Relaxed surfaces of YMg2In3 (Pmmm)

Miller indices refer to the conventional cell with roughly a = 3.3 Å, b = 4.3 Å, c = 9.9 Å. A slab's termination, or an adsorbate's site, needn't be the most stable one. Unless it was free, the lattice is the bulk crystal's, which may come from another functional.

A (110) slab (15 In, 10 Mg and 5 Y atoms), relaxed in PBEsol:
30
Lattice="5.4204 0 0 0 9.8633 0 0 0 25.7222" pbc="T T F"
In 2.772 1.863 7.59
In 2.772 8 7.59
Y 0.168 0 7.657
Mg 0.067 3.325 7.653
In 2.811 4.932 7.717
Mg 0.067 6.538 7.653
Y 3.527 0 10.257
In 0.791 1.795 10.251
Mg 3.48 3.337 10.301
In 0.752 4.932 10.271
Mg 3.48 6.526 10.301
In 0.791 8.068 10.251
Y 1.492 0 12.861
In 4.202 1.798 12.861
Mg 1.492 3.345 12.861
In 4.202 4.932 12.861
Mg 1.492 6.518 12.861
In 4.202 8.065 12.861
Mg 4.923 3.337 15.421
Mg 4.923 6.526 15.421
Y 4.876 0 15.465
In 2.192 1.795 15.471
In 2.231 4.932 15.451
In 2.192 8.068 15.471
In 0.172 4.932 18.006
Y 2.815 0 18.065
In 0.211 1.863 18.132
Mg 2.916 3.325 18.069
Mg 2.916 6.538 18.069
In 0.211 8 18.132

A (013) slab (15 In, 10 Mg and 5 Y atoms), relaxed in PBEsol:
30
Lattice="3.2631 0 0 0 16.3057 0 0 0 26.0298" pbc="T T F"
In 1.632 2.326 7.573
In 1.632 13.293 7.601
Mg 0 15.924 7.605
Mg 0 4.997 7.69
In 1.632 7.684 7.776
Y 0 10.544 7.919
In 1.632 0.43 10.165
Mg 0 3.031 10.251
In 1.632 5.705 10.307
Mg 0 8.37 10.446
Y 0 13.921 10.521
In 1.632 11.053 10.605
In 1.632 3.744 12.786
Mg 0 6.398 12.907
Y 0 0.927 13.015
In 1.632 9.08 13.015
Mg 0 11.761 13.123
In 1.632 14.416 13.244
In 1.632 7.106 15.425
Y 0 4.238 15.509
Mg 0 9.789 15.584
In 1.632 12.454 15.722
Mg 0 15.128 15.779
In 1.632 1.424 15.865
Y 0 7.615 18.111
In 1.632 10.475 18.254
Mg 0 13.162 18.34
Mg 0 2.235 18.425
In 1.632 4.866 18.428
In 1.632 15.833 18.456

A (100) slab (30 In, 20 Mg and 10 Y atoms), relaxed in PBEsol:
60
Lattice="8.6562 0 0 4.3281 9.8633 0 0 0 31.6156" pbc="T T F"
In 2.164 1.985 7.829
In 10.82 7.878 7.829
In 2.164 4.932 7.881
Y 0 0 9.069
Y 4.328 0 9.069
Mg 4.374 3.331 9.405
Mg 8.61 3.331 9.405
Mg 4.374 6.532 9.405
Mg 8.61 6.532 9.405
In 6.492 1.695 10.748
In 6.492 8.169 10.748
In 2.164 1.791 10.95
In 6.492 4.932 10.866
In 10.82 8.072 10.95
In 2.164 4.932 11.05
Y 0 0 12.511
Y 4.328 0 12.511
Mg 4.354 3.337 12.581
Mg 8.63 3.337 12.581
Mg 4.354 6.526 12.581
Mg 8.63 6.526 12.581
In 6.492 1.783 14.138
In 6.492 4.932 14.134
In 6.492 8.08 14.138
In 2.164 1.794 14.19
In 2.164 4.932 14.227
In 10.82 8.069 14.19
Y 0 0 15.808
Y 4.328 0 15.808
Mg 4.328 3.347 15.808
Mg 8.656 3.347 15.808
Mg 4.328 6.516 15.808
Mg 8.656 6.516 15.808
In 6.492 1.794 17.426
In 6.492 4.932 17.389
In 6.492 8.069 17.426
In 2.164 1.783 17.478
In 2.164 4.932 17.481
In 10.82 8.08 17.478
Mg 4.302 3.337 19.035
Mg 8.682 3.337 19.035
Mg 4.302 6.526 19.035
Mg 8.682 6.526 19.035
Y 0 0 19.104
Y 4.328 0 19.104
In 6.492 4.932 20.566
In 6.492 1.791 20.666
In 6.492 8.072 20.666
In 2.164 4.932 20.75
In 2.164 1.695 20.867
In 10.82 8.169 20.867
Mg 4.282 3.331 22.21
Mg 8.702 3.331 22.21
Mg 4.282 6.532 22.21
Mg 8.702 6.532 22.21
Y 0 0 22.547
Y 4.328 0 22.547
In 6.492 4.932 23.734
In 6.492 1.985 23.786
In 6.492 7.878 23.786

A (103) slab (15 In, 10 Mg and 5 Y atoms), relaxed in PBEsol:
30
Lattice="4.3281 0 0 0 13.8966 0 0 0 24.792" pbc="T T F"
Y 0 7.122 7.621
In 2.164 13.891 7.648
Mg 0 2.33 7.706
In 2.164 4.706 7.714
Mg 0 11.626 7.76
In 2.164 9.441 7.854
In 2.164 2.269 9.911
Mg 0 0.024 9.99
In 2.164 11.657 10.043
Y 0 4.717 10.112
In 2.164 7.123 10.1
Mg 0 9.36 10.113
Mg 0 11.615 12.328
In 2.164 13.843 12.287
Y 0 2.403 12.396
In 2.164 9.352 12.396
In 2.164 4.86 12.505
Mg 0 7.088 12.464
Y 0 0.09 14.68
In 2.164 7.047 14.749
Mg 0 9.343 14.68
In 2.164 11.58 14.692
Mg 0 4.783 14.802
In 2.164 2.537 14.881
In 2.164 9.262 16.938
Mg 0 7.077 17.032
In 2.164 0.1 17.078
Mg 0 2.477 17.086
In 2.164 4.812 17.144
Y 0 11.581 17.171
